Relaxed point defects in VB4Ta13C12 (P-3m1)

Each is one defect in a periodic cell, named by the atoms that it adds and removes. Nearby atoms may have rearranged, and its site needn't be the most stable one. Unless it was free, the lattice is the bulk crystal's, which may come from another functional.

One interstitial H atom (B16C48HTa52V4), relaxed in r2SCAN with the lattice free:
121
Lattice="3.1337 5.4277 0 3.1337 -5.4277 0 0 0 -37.3908" pbc="T T T"
V 1.568 -2.716 -37.365
V 4.701 -2.688 -37.366
V 3.159 -0.016 -37.366
V 6.244 -0.016 -37.366
B 3.134 -3.62 -35.898
B 3.132 -1.813 -35.902
B 1.568 -0.908 -35.898
B 4.701 -0.907 -35.89
B 1.568 0.903 -35.906
B 4.701 0.906 -35.902
B 3.136 1.808 -35.898
B 3.138 3.615 -35.902
Ta 1.568 -2.716 -34.273
Ta 3.135 -0.002 -34.27
Ta 1.568 2.713 -34.27
Ta 3.134 5.425 -34.27
C 3.135 -1.811 -32.942
C 1.568 0.903 -32.945
C 4.701 0.902 -32.942
C 3.134 3.617 -32.942
Ta 3.137 -3.622 -31.621
Ta 1.568 -0.904 -31.621
Ta 4.701 -0.907 -31.622
Ta 3.133 1.806 -31.621
C 1.568 -2.716 -30.369
C 0.001 -0.002 -30.368
C 3.135 -0.002 -30.368
C 1.568 2.712 -30.368
Ta 3.136 -1.81 -29.075
Ta 1.568 0.903 -29.073
Ta 4.701 0.9 -29.075
Ta 3.133 3.618 -29.075
C 3.135 -3.62 -27.765
C 1.568 -0.907 -27.765
C 4.701 -0.907 -27.764
C 3.135 1.807 -27.765
Ta 1.568 -2.716 -26.467
Ta 3.135 -0.002 -26.465
Ta 1.568 2.713 -26.465
Ta 3.134 5.425 -26.465
C 3.135 -1.811 -25.181
C 1.568 0.903 -25.181
C 4.701 0.903 -25.181
C 3.135 3.616 -25.181
Ta 3.135 -3.621 -23.898
Ta 1.568 -0.906 -23.898
Ta 4.701 -0.907 -23.895
Ta 3.135 1.807 -23.898
C 1.568 -2.716 -22.59
C 0.001 -0.002 -22.59
C 3.135 -0.002 -22.59
C 1.568 2.712 -22.59
Ta 3.134 -1.811 -21.287
Ta 1.568 0.903 -21.29
Ta 4.701 0.903 -21.287
Ta 3.135 3.616 -21.287
C 3.134 -3.62 -20.005
C 1.568 -0.907 -20.005
C 4.701 -0.907 -20.005
C 3.135 1.807 -20.005
Ta 1.568 -2.716 -18.705
Ta 0.001 -0.002 -18.708
Ta 3.134 -0.002 -18.708
Ta 1.568 2.711 -18.708
C 3.135 -1.811 -17.411
C 1.568 0.903 -17.411
C 4.701 0.903 -17.411
C 3.135 3.616 -17.411
Ta 3.135 -3.621 -16.129
Ta 1.568 -0.906 -16.129
Ta 4.701 -0.907 -16.131
Ta 3.134 1.807 -16.129
C 1.568 -2.716 -14.825
C 0.001 -0.002 -14.825
C 3.135 -0.002 -14.825
C 1.568 2.712 -14.825
Ta 3.134 -1.811 -13.519
Ta 1.568 0.903 -13.517
Ta 4.701 0.903 -13.519
Ta 3.135 3.616 -13.519
C 3.134 -3.62 -12.236
C 1.568 -0.907 -12.236
C 4.701 -0.907 -12.235
C 3.135 1.807 -12.236
Ta 1.568 -2.716 -10.954
Ta 0.002 -0.001 -10.951
Ta 3.133 -0.001 -10.951
Ta 1.568 2.71 -10.951
C 3.135 -1.811 -9.651
C 1.568 0.903 -9.651
C 4.701 0.902 -9.651
C 3.134 3.617 -9.651
Ta 3.137 -3.622 -8.34
Ta 1.568 -0.904 -8.34
Ta 4.701 -0.907 -8.332
Ta 3.132 1.806 -8.34
C 1.568 -2.716 -7.048
C 3.137 -0.004 -7.048
C 1.568 2.715 -7.048
C 3.132 5.424 -7.048
Ta 3.133 -1.812 -5.794
Ta 1.568 0.903 -5.828
Ta 4.701 0.905 -5.794
Ta 3.136 3.615 -5.794
C 3.12 -3.612 -4.477
C 1.568 -0.924 -4.477
C 3.149 1.816 -4.477
C 4.701 -0.907 -4.436
H 1.568 0.903 -3.163
Ta 1.568 -2.716 -3.133
Ta 3.138 -0.004 -3.12
Ta 1.568 2.716 -3.12
Ta 3.131 5.424 -3.12
B 3.14 -3.623 -1.463
B 3.131 -1.814 -1.466
B 1.568 -0.901 -1.463
B 4.701 -0.907 -1.465
B 4.701 0.907 -1.466
B 3.129 1.804 -1.463
B 3.139 3.614 -1.466
B 1.568 0.903 -1.294
